Relaxed structures from a DFT study of O at the Σ7 (21-30)[0001] symmetric tilt grain boundary in hcp Ru

They can include metastable forms and reference structures, such as a clean host or a free molecule. Learned potentials proposed many of the starting structures, and made any amorphous part.

A slab (ORu108, net moment 5.5 μB), relaxed in r2SCAN with the first 16 atoms held:
109
Lattice="4.2623 7.1544 0 -4.2623 7.1544 0 0 0 36.46" pbc="T T F"
Ru 1.067 2.347 16.278
Ru 1.067 9.502 16.278
Ru -1.064 6.462 17.182
Ru 3.198 6.462 17.182
Ru 1.067 4.999 17.436
Ru 1.067 12.153 17.436
Ru -1.064 8.826 17.639
Ru 3.198 8.826 17.639
Ru 1.067 2.718 18.807
Ru -1.064 4.32 18.838
Ru 1.067 9.873 18.807
Ru -1.064 11.473 18.838
Ru -3.195 7.293 19.244
Ru 1.067 7.293 19.244
Ru -1.064 8.841 20.022
Ru 3.198 8.842 20.022
Ru -1.064 4.442 6.503
Ru -1.064 11.597 6.503
Ru 1.067 2.882 6.756
Ru 1.067 10.037 6.756
Ru -1.064 6.93 7.322
Ru 3.199 6.93 7.322
Ru -3.195 5.443 7.58
Ru 1.067 5.443 7.58
Ru -1.064 2.341 8.142
Ru -1.064 9.495 8.142
Ru -3.195 8.003 8.432
Ru 1.067 8.003 8.432
Ru -1.064 4.934 9.027
Ru -1.064 12.088 9.027
Ru 1.067 3.41 9.303
Ru 1.067 10.565 9.303
Ru -1.064 7.469 9.898
Ru 3.199 7.469 9.898
Ru -3.195 5.951 10.221
Ru 1.067 5.951 10.221
Ru -1.064 2.875 10.798
Ru -1.064 10.03 10.798
Ru -3.195 8.494 11.065
Ru 1.067 8.494 11.065
Ru -1.064 5.438 11.723
Ru 3.198 5.438 11.723
Ru 1.067 3.908 11.99
Ru 1.067 11.062 11.99
Ru -1.064 7.978 12.537
Ru 3.198 7.978 12.537
Ru -3.195 6.455 12.91
Ru 1.067 6.455 12.91
Ru -1.064 3.386 13.449
Ru -1.064 10.541 13.449
Ru 1.067 1.853 13.682
Ru 1.067 9.008 13.682
Ru -1.064 5.928 14.39
Ru 3.198 5.928 14.39
Ru 1.067 4.403 14.683
Ru 1.067 11.557 14.683
Ru -1.064 8.488 15.116
Ru 3.198 8.488 15.116
Ru -3.195 6.971 15.552
Ru 1.067 6.971 15.552
Ru -1.064 3.916 16.168
Ru -1.064 11.07 16.167
Ru 1.067 4.815 20.317
Ru 1.067 11.969 20.318
Ru -1.065 6.303 20.598
Ru 3.199 6.303 20.598
Ru 1.067 2.236 21.373
Ru 1.067 9.391 21.377
Ru -1.064 3.784 21.547
Ru -1.064 10.939 21.547
Ru -3.195 6.847 22.096
Ru 1.067 6.846 22.09
Ru -1.064 8.363 22.531
Ru 3.198 8.363 22.531
Ru 1.067 4.296 23.024
Ru 1.067 11.45 23.025
Ru -1.063 5.833 23.306
Ru 3.198 5.833 23.306
Ru -3.195 8.877 23.976
Ru 1.067 8.884 23.973
Ru -1.062 3.269 24.228
Ru -1.065 10.423 24.229
Ru -3.195 6.337 24.786
Ru 1.068 6.34 24.779
Ru -1.059 7.856 25.147
Ru 3.195 7.856 25.147
Ru 1.068 3.785 25.699
Ru 1.068 10.943 25.7
Ru -1.056 5.315 25.977
Ru -1.071 12.47 25.977
Ru -3.195 8.384 26.599
Ru 1.068 8.402 26.596
Ru -1.063 2.775 26.904
Ru -1.064 9.929 26.904
Ru -3.195 5.838 27.449
Ru 1.068 5.834 27.459
Ru -1.052 7.355 27.8
Ru 3.188 7.355 27.8
Ru 1.068 3.26 28.34
Ru 1.068 10.43 28.349
Ru -1.058 4.792 28.636
Ru -1.069 11.947 28.636
Ru -3.195 7.747 29.186
Ru 1.068 7.785 29.294
Ru -1.05 2.25 29.454
Ru -1.077 9.404 29.454
Ru 1.068 5.404 29.951
Ru -3.194 5.485 29.962
O 1.068 6.958 31.014

A slab (ORu108, net moment 6.1 μB), relaxed in r2SCAN with the first 16 atoms held:
109
Lattice="4.2623 7.1544 0 -4.2623 7.1544 0 0 0 36.46" pbc="T T F"
Ru 1.067 2.347 16.278
Ru 1.067 9.502 16.278
Ru -1.064 6.462 17.182
Ru 3.198 6.462 17.182
Ru 1.067 4.999 17.436
Ru 1.067 12.153 17.436
Ru -1.064 8.826 17.639
Ru 3.198 8.826 17.639
Ru 1.067 2.718 18.807
Ru -1.064 4.32 18.838
Ru 1.067 9.873 18.807
Ru -1.064 11.473 18.838
Ru -3.195 7.293 19.244
Ru 1.067 7.293 19.244
Ru -1.064 8.841 20.022
Ru 3.198 8.842 20.022
O 3.198 6.176 5.466
Ru -1.064 11.685 6.432
Ru -1.064 4.441 6.516
Ru 1.139 2.917 6.76
Ru 0.995 10.071 6.76
Ru 3.198 7.005 7.161
Ru -1.064 6.925 7.348
Ru -3.175 5.444 7.609
Ru 1.047 5.444 7.609
Ru -1.064 2.355 8.118
Ru -1.064 9.468 8.18
Ru -3.233 8.002 8.412
Ru 1.105 8.002 8.412
Ru -1.064 4.937 9.042
Ru -1.064 12.095 9.021
Ru 1.07 3.409 9.304
Ru 1.064 10.564 9.304
Ru -1.064 7.47 9.898
Ru 3.198 7.476 9.923
Ru -3.204 5.951 10.221
Ru 1.076 5.951 10.221
Ru -1.064 2.878 10.793
Ru -1.064 10.042 10.787
Ru -3.196 8.497 11.065
Ru 1.068 8.497 11.065
Ru -1.064 5.444 11.722
Ru 3.198 5.443 11.717
Ru 1.067 3.911 11.99
Ru 1.067 11.066 11.99
Ru -1.064 7.979 12.539
Ru 3.198 7.984 12.538
Ru -3.195 6.457 12.912
Ru 1.066 6.457 12.912
Ru -1.064 3.389 13.451
Ru -1.064 10.544 13.45
Ru 1.068 1.856 13.681
Ru 1.066 9.011 13.681
Ru -1.064 5.931 14.391
Ru 3.198 5.929 14.393
Ru 1.067 4.405 14.682
Ru 1.067 11.559 14.682
Ru -1.064 8.493 15.116
Ru 3.198 8.492 15.112
Ru -3.195 6.973 15.551
Ru 1.066 6.973 15.551
Ru -1.064 3.916 16.165
Ru -1.064 11.071 16.166
Ru 1.067 4.814 20.317
Ru 1.067 11.969 20.317
Ru -1.064 6.302 20.597
Ru 3.198 6.302 20.596
Ru 1.067 2.235 21.374
Ru 1.067 9.39 21.374
Ru -1.064 3.785 21.547
Ru -1.064 10.939 21.547
Ru -3.195 6.845 22.092
Ru 1.067 6.845 22.092
Ru -1.064 8.362 22.532
Ru 3.198 8.362 22.531
Ru 1.067 4.296 23.027
Ru 1.067 11.45 23.027
Ru -1.064 5.835 23.305
Ru 3.198 5.835 23.305
Ru -3.196 8.877 23.978
Ru 1.067 8.877 23.978
Ru -1.064 3.266 24.228
Ru -1.064 10.42 24.228
Ru -3.195 6.338 24.78
Ru 1.067 6.338 24.78
Ru -1.064 7.86 25.151
Ru 3.198 7.86 25.151
Ru 1.067 3.783 25.696
Ru 1.067 10.938 25.696
Ru -1.064 5.309 25.962
Ru -1.064 12.463 25.962
Ru -3.196 8.409 26.615
Ru 1.067 8.409 26.615
Ru -1.064 2.785 26.91
Ru -1.064 9.939 26.91
Ru -3.195 5.825 27.439
Ru 1.067 5.825 27.438
Ru -1.064 7.34 27.795
Ru 3.198 7.34 27.795
Ru 1.067 3.287 28.351
Ru 1.067 10.441 28.352
Ru -1.064 4.813 28.644
Ru -1.064 11.968 28.645
Ru -3.196 7.731 29.194
Ru 1.067 7.731 29.195
Ru -1.064 2.219 29.445
Ru -1.064 9.374 29.444
Ru -3.194 5.501 29.96
Ru 1.066 5.501 29.959

A slab (ORu107, net moment 1.9 μB), relaxed in r2SCAN with the first 16 atoms held:
108
Lattice="4.2623 7.1544 0 -4.2623 7.1544 0 0 0 36.46" pbc="T T F"
Ru 1.067 2.347 16.278
Ru 1.067 9.502 16.278
Ru -1.064 6.462 17.182
Ru 3.198 6.462 17.182
Ru 1.067 4.999 17.436
Ru 1.067 12.153 17.436
Ru -1.064 8.826 17.639
Ru 3.198 8.826 17.639
Ru 1.067 2.718 18.807
Ru -1.064 4.32 18.838
Ru 1.067 9.873 18.807
Ru -1.064 11.473 18.838
Ru -3.195 7.293 19.244
Ru 1.067 7.293 19.244
Ru -1.064 8.841 20.022
Ru 3.198 8.842 20.022
O -0.719 9.658 6.051
Ru -1.085 4.427 6.546
Ru -1.115 11.554 6.581
Ru 1.108 10.08 6.767
Ru 3.213 6.975 7.342
Ru -1.069 6.885 7.364
Ru -3.21 5.429 7.575
Ru 1.091 5.429 7.592
Ru -1.092 9.457 8.048
Ru -1.056 2.362 8.151
Ru -3.207 8.001 8.446
Ru 1.088 7.969 8.416
Ru -1.07 4.927 9.032
Ru -1.064 12.107 9.055
Ru 1.075 3.408 9.325
Ru 1.067 10.539 9.31
Ru -1.057 7.488 9.895
Ru 3.196 7.461 9.908
Ru -3.195 5.962 10.208
Ru 1.063 5.954 10.224
Ru -1.061 2.874 10.8
Ru -1.059 10.022 10.796
Ru -3.195 8.493 11.058
Ru 1.066 8.5 11.069
Ru -1.069 5.436 11.724
Ru 3.203 5.439 11.729
Ru 1.069 3.899 11.965
Ru 1.066 11.062 11.987
Ru -1.065 7.975 12.537
Ru 3.198 7.975 12.544
Ru -3.195 6.452 12.916
Ru 1.066 6.45 12.913
Ru -1.064 3.386 13.444
Ru -1.064 10.542 13.445
Ru 1.069 1.85 13.685
Ru 1.066 9.002 13.684
Ru -1.063 5.928 14.39
Ru 3.197 5.928 14.393
Ru 1.067 4.4 14.682
Ru 1.067 11.558 14.685
Ru -1.064 8.489 15.119
Ru 3.198 8.49 15.118
Ru 1.066 6.97 15.55
Ru -3.194 6.971 15.55
Ru -1.064 3.913 16.168
Ru -1.064 11.069 16.166
Ru 1.067 4.815 20.316
Ru 1.067 11.969 20.317
Ru -1.064 6.302 20.596
Ru 3.198 6.302 20.596
Ru 1.067 2.236 21.374
Ru 1.067 9.39 21.374
Ru -1.064 3.785 21.546
Ru -1.064 10.939 21.547
Ru -3.195 6.845 22.092
Ru 1.067 6.845 22.091
Ru -1.064 8.363 22.531
Ru 3.198 8.363 22.531
Ru 1.067 4.296 23.026
Ru 1.067 11.45 23.026
Ru -1.064 5.835 23.305
Ru 3.198 5.835 23.305
Ru -3.195 8.877 23.977
Ru 1.067 8.877 23.977
Ru -1.064 3.266 24.228
Ru -1.064 10.42 24.228
Ru -3.195 6.339 24.78
Ru 1.067 6.339 24.78
Ru -1.064 7.86 25.15
Ru 3.198 7.86 25.15
Ru 1.067 3.784 25.695
Ru 1.067 10.938 25.695
Ru -1.064 5.309 25.962
Ru -1.064 12.464 25.962
Ru -3.195 8.409 26.614
Ru 1.067 8.409 26.614
Ru -1.064 2.785 26.909
Ru -1.064 9.939 26.909
Ru -3.195 5.826 27.438
Ru 1.067 5.826 27.438
Ru -1.064 7.34 27.795
Ru 3.198 7.34 27.795
Ru 1.067 3.287 28.351
Ru 1.067 10.441 28.351
Ru -1.064 4.813 28.644
Ru -1.064 11.968 28.643
Ru -3.195 7.731 29.194
Ru 1.067 7.732 29.194
Ru -1.064 2.22 29.444
Ru -1.064 9.374 29.444
Ru -3.195 5.501 29.959
Ru 1.067 5.501 29.959

A slab (Ru107, net moment 3.2 μB), relaxed in r2SCAN with the first 16 atoms held:
107
Lattice="4.2623 7.1544 0 -4.2623 7.1544 0 0 0 36.46" pbc="T T F"
Ru 1.067 2.347 16.278
Ru 1.066 9.502 16.278
Ru -1.065 6.462 17.183
Ru 3.198 6.462 17.183
Ru 1.066 4.999 17.436
Ru 1.067 12.153 17.436
Ru -1.065 8.826 17.639
Ru 3.198 8.826 17.639
Ru 1.066 2.719 18.807
Ru -1.065 4.319 18.838
Ru 1.066 9.873 18.807
Ru -1.065 11.474 18.838
Ru -3.196 7.293 19.244
Ru 1.066 7.293 19.244
Ru -1.065 8.842 20.022
Ru 3.198 8.842 20.022
Ru -1.069 4.423 6.556
Ru -1.06 11.577 6.556
Ru 1.067 9.992 6.763
Ru -1.075 6.943 7.348
Ru 3.208 6.943 7.348
Ru -3.196 5.412 7.561
Ru 1.067 5.443 7.604
Ru -1.059 2.363 8.136
Ru -1.071 9.518 8.136
Ru -3.196 8.014 8.445
Ru 1.067 7.977 8.421
Ru -1.067 4.929 9.047
Ru -1.062 12.083 9.047
Ru 1.067 3.413 9.32
Ru 1.067 10.543 9.302
Ru -1.062 7.466 9.908
Ru 3.195 7.466 9.908
Ru -3.196 5.964 10.209
Ru 1.067 5.95 10.226
Ru -1.067 2.868 10.795
Ru -1.062 10.022 10.795
Ru -3.196 8.492 11.058
Ru 1.067 8.494 11.072
Ru -1.069 5.44 11.724
Ru 3.202 5.44 11.724
Ru 1.067 3.9 11.967
Ru 1.067 11.06 11.985
Ru -1.066 7.975 12.544
Ru 3.199 7.975 12.544
Ru -3.196 6.453 12.915
Ru 1.067 6.451 12.914
Ru -1.064 3.385 13.445
Ru -1.065 10.54 13.445
Ru 1.067 1.852 13.685
Ru 1.066 9.004 13.684
Ru -1.064 5.927 14.392
Ru 3.197 5.927 14.392
Ru 1.066 4.4 14.682
Ru 1.066 11.557 14.684
Ru -1.064 8.488 15.119
Ru 3.197 8.488 15.119
Ru -3.196 6.971 15.552
Ru 1.066 6.97 15.553
Ru -1.065 3.915 16.167
Ru -1.064 11.069 16.167
Ru 1.067 4.815 20.315
Ru 1.066 11.97 20.316
Ru -1.065 6.302 20.595
Ru 3.198 6.302 20.595
Ru 1.067 2.237 21.374
Ru 1.066 9.391 21.374
Ru -1.065 3.786 21.546
Ru -1.065 10.94 21.546
Ru -3.196 6.846 22.091
Ru 1.066 6.846 22.091
Ru -1.065 8.364 22.53
Ru 3.198 8.364 22.53
Ru 1.067 4.297 23.026
Ru 1.066 11.451 23.026
Ru -1.065 5.836 23.304
Ru 3.198 5.836 23.304
Ru -3.196 8.878 23.977
Ru 1.066 8.878 23.977
Ru -1.065 3.267 24.227
Ru -1.065 10.421 24.227
Ru -3.196 6.34 24.779
Ru 1.066 6.34 24.779
Ru -1.065 7.861 25.15
Ru 3.198 7.861 25.15
Ru 1.067 3.785 25.695
Ru 1.066 10.939 25.695
Ru -1.065 5.311 25.961
Ru -1.065 12.465 25.961
Ru -3.196 8.41 26.614
Ru 1.066 8.41 26.614
Ru -1.065 2.786 26.907
Ru -1.065 9.941 26.907
Ru -3.196 5.827 27.437
Ru 1.067 5.827 27.437
Ru -1.064 7.341 27.795
Ru 3.198 7.341 27.795
Ru 1.066 3.288 28.35
Ru 1.066 10.442 28.35
Ru -1.065 4.814 28.642
Ru -1.065 11.968 28.642
Ru -3.195 7.734 29.194
Ru 1.067 7.734 29.194
Ru -1.065 2.221 29.443
Ru -1.064 9.375 29.443
Ru -3.197 5.503 29.958
Ru 1.066 5.502 29.958

A slab (ORu107, net moment 5.5 μB), relaxed in r2SCAN with the first 16 atoms held:
108
Lattice="4.2623 7.1544 0 -4.2623 7.1544 0 0 0 36.46" pbc="T T F"
Ru 1.067 2.347 16.278
Ru 1.067 9.502 16.278
Ru -1.064 6.462 17.182
Ru 3.198 6.462 17.182
Ru 1.067 4.999 17.436
Ru 1.067 12.153 17.436
Ru -1.064 8.826 17.639
Ru 3.198 8.826 17.639
Ru 1.067 2.718 18.807
Ru -1.064 4.32 18.838
Ru 1.067 9.873 18.807
Ru -1.064 11.473 18.838
Ru -3.195 7.293 19.244
Ru 1.067 7.293 19.244
Ru -1.064 8.841 20.022
Ru 3.198 8.842 20.022
Ru -1.064 4.442 6.503
Ru -1.064 11.597 6.503
Ru 1.067 2.882 6.756
Ru 1.067 10.036 6.756
Ru -1.064 6.93 7.322
Ru 3.198 6.93 7.322
Ru -3.195 5.443 7.58
Ru 1.067 5.443 7.58
Ru -1.064 2.341 8.142
Ru -1.064 9.495 8.142
Ru -3.195 8.003 8.432
Ru 1.067 8.003 8.432
Ru -1.064 4.934 9.027
Ru -1.064 12.088 9.027
Ru 1.067 3.41 9.303
Ru 1.067 10.564 9.303
Ru -1.064 7.469 9.898
Ru 3.198 7.469 9.898
Ru -3.195 5.951 10.221
Ru 1.067 5.951 10.221
Ru -1.064 2.875 10.798
Ru -1.064 10.03 10.798
Ru -3.195 8.494 11.066
Ru 1.067 8.494 11.066
Ru -1.064 5.438 11.723
Ru 3.198 5.438 11.723
Ru 1.067 3.908 11.99
Ru 1.067 11.062 11.99
Ru -1.064 7.978 12.537
Ru 3.198 7.978 12.537
Ru -3.195 6.454 12.91
Ru 1.067 6.455 12.91
Ru -1.064 3.386 13.449
Ru -1.064 10.541 13.449
Ru 1.067 1.853 13.682
Ru 1.067 9.008 13.682
Ru -1.064 5.928 14.39
Ru 3.198 5.928 14.39
Ru 1.067 4.402 14.683
Ru 1.067 11.557 14.683
Ru -1.064 8.488 15.116
Ru 3.198 8.488 15.116
Ru -3.195 6.971 15.552
Ru 1.067 6.971 15.553
Ru -1.064 3.916 16.167
Ru -1.064 11.07 16.167
Ru 1.067 4.813 20.319
Ru 1.067 11.97 20.317
Ru -1.064 6.303 20.6
Ru 3.197 6.303 20.6
Ru 1.067 2.238 21.374
Ru 1.067 9.391 21.378
Ru -1.065 3.786 21.546
Ru -1.063 10.941 21.545
Ru -3.196 6.846 22.095
Ru 1.067 6.846 22.098
Ru -1.065 8.36 22.531
Ru 3.198 8.36 22.531
Ru 1.067 4.294 23.021
Ru 1.067 11.454 23.024
Ru -1.059 5.835 23.306
Ru 3.193 5.835 23.306
Ru -3.196 8.885 23.975
Ru 1.067 8.878 23.969
Ru -1.062 3.27 24.219
Ru -1.067 10.424 24.219
Ru -3.196 6.334 24.783
Ru 1.067 6.335 24.817
Ru -1.068 7.856 25.147
Ru 3.201 7.856 25.147
Ru 1.067 3.784 25.696
Ru 1.067 10.947 25.692
Ru -1.057 5.314 25.983
Ru -1.072 12.468 25.983
Ru -3.196 8.403 26.629
Ru 1.067 8.406 26.564
Ru -1.066 2.781 26.885
Ru -1.063 9.936 26.885
Ru -3.196 5.846 27.422
Ru 1.067 5.848 27.507
Ru -1.033 7.35 27.805
Ru 3.167 7.35 27.805
Ru 1.067 3.334 28.322
Ru 1.067 10.322 28.379
Ru -1.137 4.776 28.602
Ru -0.991 11.931 28.602
Ru -3.196 7.733 29.196
Ru 1.067 7.786 29.323
Ru -0.982 2.273 29.412
Ru -1.146 9.428 29.412
Ru -3.195 5.456 29.941
O 1.068 7.369 30.956

A slab (ORu108, net moment 4.7 μB), relaxed in r2SCAN with the first 16 atoms held:
109
Lattice="4.2623 7.1544 0 -4.2623 7.1544 0 0 0 36.46" pbc="T T F"
Ru 1.067 2.347 16.278
Ru 1.067 9.502 16.278
Ru -1.064 6.462 17.182
Ru 3.198 6.462 17.182
Ru 1.067 4.999 17.436
Ru 1.067 12.153 17.436
Ru -1.064 8.826 17.639
Ru 3.198 8.826 17.639
Ru 1.067 2.718 18.807
Ru -1.064 4.32 18.838
Ru 1.067 9.873 18.807
Ru -1.064 11.473 18.838
Ru -3.195 7.293 19.244
Ru 1.067 7.293 19.244
Ru -1.064 8.841 20.022
Ru 3.198 8.842 20.022
O -1.064 11.481 4.624
Ru -1.065 11.644 6.304
Ru -1.064 4.465 6.508
Ru 1.046 2.874 6.771
Ru 1.087 10.029 6.771
Ru -1.064 6.932 7.323
Ru 3.198 6.924 7.317
Ru 1.112 5.416 7.582
Ru 1.021 12.57 7.581
Ru -1.065 2.341 8.146
Ru -1.065 9.538 8.12
Ru -3.188 8.007 8.428
Ru 1.059 8.007 8.429
Ru -1.064 4.941 9.014
Ru -1.065 12.081 9.093
Ru 1.069 3.407 9.311
Ru 1.064 10.561 9.311
Ru -1.065 7.476 9.892
Ru 3.198 7.466 9.888
Ru -3.192 5.952 10.211
Ru 1.063 5.952 10.211
Ru -1.065 2.878 10.799
Ru -1.064 10.02 10.792
Ru -3.197 8.489 11.066
Ru 1.068 8.489 11.066
Ru -1.064 5.438 11.718
Ru 3.198 5.444 11.718
Ru 1.066 3.908 11.991
Ru 1.068 11.062 11.991
Ru -1.064 7.977 12.537
Ru 3.198 7.98 12.54
Ru -3.196 6.456 12.911
Ru 1.068 6.456 12.911
Ru -1.064 3.386 13.449
Ru -1.064 10.541 13.451
Ru 1.067 1.854 13.681
Ru 1.066 9.009 13.681
Ru -1.064 5.929 14.388
Ru 3.198 5.928 14.384
Ru 1.066 4.403 14.682
Ru 1.067 11.558 14.682
Ru -1.064 8.488 15.115
Ru 3.198 8.49 15.114
Ru -3.196 6.969 15.551
Ru 1.067 6.969 15.551
Ru -1.064 3.916 16.168
Ru -1.064 11.071 16.166
Ru 1.067 4.814 20.316
Ru 1.067 11.969 20.316
Ru -1.064 6.302 20.596
Ru 3.198 6.302 20.596
Ru 1.067 2.236 21.374
Ru 1.067 9.39 21.374
Ru -1.064 3.785 21.547
Ru -1.064 10.939 21.547
Ru -3.195 6.845 22.092
Ru 1.067 6.845 22.092
Ru -1.064 8.362 22.531
Ru 3.198 8.362 22.53
Ru 1.067 4.296 23.026
Ru 1.067 11.45 23.026
Ru -1.064 5.835 23.305
Ru 3.198 5.835 23.305
Ru -3.195 8.877 23.977
Ru 1.067 8.877 23.977
Ru -1.064 3.266 24.227
Ru -1.064 10.42 24.227
Ru -3.195 6.338 24.78
Ru 1.067 6.338 24.78
Ru -1.064 7.86 25.15
Ru 3.198 7.86 25.15
Ru 1.067 3.783 25.695
Ru 1.067 10.938 25.695
Ru -1.064 5.309 25.962
Ru -1.064 12.463 25.962
Ru -3.195 8.409 26.614
Ru 1.067 8.409 26.614
Ru -1.064 2.785 26.909
Ru -1.064 9.939 26.909
Ru -3.196 5.825 27.438
Ru 1.067 5.825 27.438
Ru -1.064 7.34 27.795
Ru 3.198 7.34 27.795
Ru 1.067 3.287 28.351
Ru 1.067 10.441 28.351
Ru -1.064 4.813 28.643
Ru -1.064 11.967 28.644
Ru -3.195 7.73 29.194
Ru 1.067 7.731 29.194
Ru -1.064 2.219 29.444
Ru -1.064 9.373 29.444
Ru -3.195 5.501 29.96
Ru 1.067 5.501 29.96

A slab (ORu108, net moment 6 μB), relaxed in r2SCAN with the first 16 atoms held:
109
Lattice="4.2623 7.1544 0 -4.2623 7.1544 0 0 0 36.46" pbc="T T F"
Ru 1.067 2.347 16.278
Ru 1.067 9.502 16.278
Ru -1.064 6.462 17.182
Ru 3.198 6.462 17.182
Ru 1.067 4.999 17.436
Ru 1.067 12.153 17.436
Ru -1.064 8.826 17.639
Ru 3.198 8.826 17.639
Ru 1.067 2.718 18.807
Ru -1.064 4.32 18.838
Ru 1.067 9.873 18.807
Ru -1.064 11.473 18.838
Ru -3.195 7.293 19.244
Ru 1.067 7.293 19.244
Ru -1.064 8.841 20.022
Ru 3.198 8.842 20.022
Ru -1.064 4.442 6.503
Ru -1.064 11.597 6.503
Ru 1.067 2.882 6.756
Ru 1.067 10.037 6.756
Ru -1.064 6.93 7.322
Ru 3.198 6.93 7.322
Ru -3.195 5.443 7.58
Ru 1.067 5.443 7.58
Ru -1.064 2.341 8.142
Ru -1.064 9.495 8.142
Ru -3.195 8.003 8.432
Ru 1.067 8.003 8.432
Ru -1.064 4.934 9.027
Ru -1.064 12.088 9.027
Ru 1.067 3.41 9.303
Ru 1.067 10.564 9.303
Ru -1.064 7.469 9.898
Ru 3.198 7.469 9.898
Ru -3.195 5.951 10.221
Ru 1.067 5.951 10.221
Ru -1.064 2.875 10.798
Ru -1.064 10.03 10.798
Ru -3.195 8.494 11.065
Ru 1.067 8.494 11.066
Ru -1.064 5.438 11.723
Ru 3.198 5.438 11.723
Ru 1.067 3.908 11.99
Ru 1.067 11.062 11.99
Ru -1.064 7.978 12.538
Ru 3.198 7.978 12.538
Ru -3.195 6.455 12.91
Ru 1.067 6.455 12.91
Ru -1.064 3.386 13.449
Ru -1.064 10.541 13.449
Ru 1.067 1.853 13.683
Ru 1.067 9.008 13.683
Ru -1.064 5.928 14.39
Ru 3.198 5.928 14.39
Ru 1.067 4.403 14.683
Ru 1.067 11.557 14.683
Ru -1.064 8.488 15.116
Ru 3.198 8.488 15.116
Ru -3.195 6.971 15.552
Ru 1.067 6.971 15.552
Ru -1.064 3.916 16.167
Ru -1.064 11.07 16.167
Ru 1.067 4.814 20.319
Ru 1.067 11.969 20.317
Ru -1.064 6.304 20.598
Ru 3.197 6.304 20.598
Ru 1.067 2.236 21.375
Ru 1.067 9.391 21.375
Ru -1.065 3.785 21.548
Ru -1.064 10.939 21.548
Ru -3.196 6.848 22.095
Ru 1.067 6.846 22.099
Ru -1.063 8.363 22.532
Ru 3.197 8.363 22.532
Ru 1.067 4.297 23.024
Ru 1.067 11.45 23.028
Ru -1.064 5.834 23.302
Ru 3.197 5.834 23.302
Ru -3.196 8.875 23.974
Ru 1.067 8.882 23.978
Ru -1.062 3.267 24.229
Ru -1.067 10.421 24.229
Ru -3.196 6.341 24.78
Ru 1.067 6.335 24.779
Ru -1.066 7.863 25.15
Ru 3.2 7.864 25.15
Ru 1.067 3.781 25.708
Ru 1.067 10.934 25.697
Ru -1.068 5.307 25.966
Ru -1.06 12.461 25.966
Ru -3.195 8.403 26.618
Ru 1.067 8.405 26.637
Ru -1.06 2.792 26.92
Ru -1.069 9.947 26.92
Ru -3.196 5.827 27.444
Ru 1.067 5.859 27.371
Ru -1.055 7.344 27.788
Ru 3.189 7.344 27.787
Ru 1.066 10.45 28.347
Ru 1.067 3.32 28.372
Ru -1.057 4.826 28.639
Ru -1.073 11.981 28.64
Ru -3.196 7.742 29.19
Ru 1.067 7.684 29.221
Ru -1.08 2.202 29.436
Ru -1.049 9.356 29.436
Ru -3.196 5.506 29.957
Ru 1.065 5.407 30.074
O 1.066 5.176 31.743

A slab (ORu107, net moment 3.4 μB), relaxed in r2SCAN with the first 16 atoms held:
108
Lattice="4.2623 7.1544 0 -4.2623 7.1544 0 0 0 36.46" pbc="T T F"
Ru 1.067 2.347 16.278
Ru 1.067 9.502 16.278
Ru -1.064 6.462 17.182
Ru 3.198 6.462 17.182
Ru 1.067 4.999 17.436
Ru 1.067 12.153 17.436
Ru -1.064 8.826 17.639
Ru 3.198 8.826 17.639
Ru 1.067 2.718 18.807
Ru -1.064 4.32 18.838
Ru 1.067 9.873 18.807
Ru -1.064 11.473 18.838
Ru -3.195 7.293 19.244
Ru 1.067 7.293 19.244
Ru -1.064 8.841 20.022
Ru 3.198 8.842 20.022
Ru -1.064 4.443 6.503
Ru -1.064 11.597 6.503
Ru 1.067 2.883 6.756
Ru 1.067 10.037 6.756
Ru -1.064 6.93 7.322
Ru 3.198 6.93 7.322
Ru -3.195 5.444 7.58
Ru 1.067 5.444 7.58
Ru -1.064 2.341 8.142
Ru -1.064 9.496 8.142
Ru -3.195 8.004 8.432
Ru 1.067 8.004 8.432
Ru -1.064 4.934 9.027
Ru -1.064 12.089 9.027
Ru 1.067 3.411 9.303
Ru 1.067 10.565 9.303
Ru -1.064 7.47 9.898
Ru 3.198 7.47 9.898
Ru -3.195 5.952 10.221
Ru 1.067 5.952 10.221
Ru -1.064 2.876 10.798
Ru -1.064 10.03 10.798
Ru -3.195 8.494 11.066
Ru 1.067 8.494 11.065
Ru -1.064 5.439 11.723
Ru 3.198 5.439 11.723
Ru 1.067 3.908 11.99
Ru 1.067 11.063 11.99
Ru -1.064 7.979 12.538
Ru 3.198 7.979 12.537
Ru -3.195 6.455 12.91
Ru 1.067 6.455 12.91
Ru -1.064 3.387 13.449
Ru -1.064 10.541 13.449
Ru 1.067 1.854 13.682
Ru 1.067 9.009 13.682
Ru -1.064 5.929 14.391
Ru 3.198 5.929 14.39
Ru 1.067 4.403 14.683
Ru 1.067 11.557 14.683
Ru -1.064 8.489 15.116
Ru 3.198 8.489 15.116
Ru -3.196 6.971 15.552
Ru 1.067 6.972 15.552
Ru -1.064 3.916 16.168
Ru -1.064 11.071 16.168
Ru 1.068 4.814 20.32
Ru 1.065 11.97 20.318
Ru -1.065 6.301 20.595
Ru 3.198 6.301 20.596
Ru 1.066 2.236 21.372
Ru 1.067 9.39 21.375
Ru -1.065 3.785 21.546
Ru -1.065 10.937 21.551
Ru -3.196 6.844 22.086
Ru 1.064 6.844 22.088
Ru -1.067 8.364 22.531
Ru 3.198 8.362 22.529
Ru 1.067 4.294 23.028
Ru 1.064 11.447 23.03
Ru -1.067 5.833 23.3
Ru 3.196 5.835 23.301
Ru -3.2 8.879 23.983
Ru 1.066 8.877 23.974
Ru -1.066 3.263 24.228
Ru -1.066 10.41 24.251
Ru -3.198 6.342 24.776
Ru 1.066 6.341 24.775
Ru 3.196 7.862 25.145
Ru -1.067 7.864 25.152
Ru 1.059 3.783 25.694
Ru 1.06 10.93 25.701
Ru -1.061 5.318 25.977
Ru -1.072 12.461 25.956
Ru -3.193 8.407 26.602
Ru 1.061 8.415 26.609
Ru -1.069 2.793 26.911
Ru -1.078 9.937 26.915
Ru -3.187 5.801 27.397
Ru 1.047 5.809 27.43
Ru -1.072 7.344 27.775
Ru 3.205 7.294 27.774
Ru 1.071 3.274 28.42
Ru 1.081 10.405 28.36
Ru -1.058 11.991 28.622
Ru -1.086 4.823 28.653
Ru 1.148 7.738 29.141
Ru -3.268 7.725 29.245
Ru -1.084 2.173 29.416
Ru -3.207 5.496 29.907
Ru 1.068 5.522 29.941
O 0.791 2.299 30.192
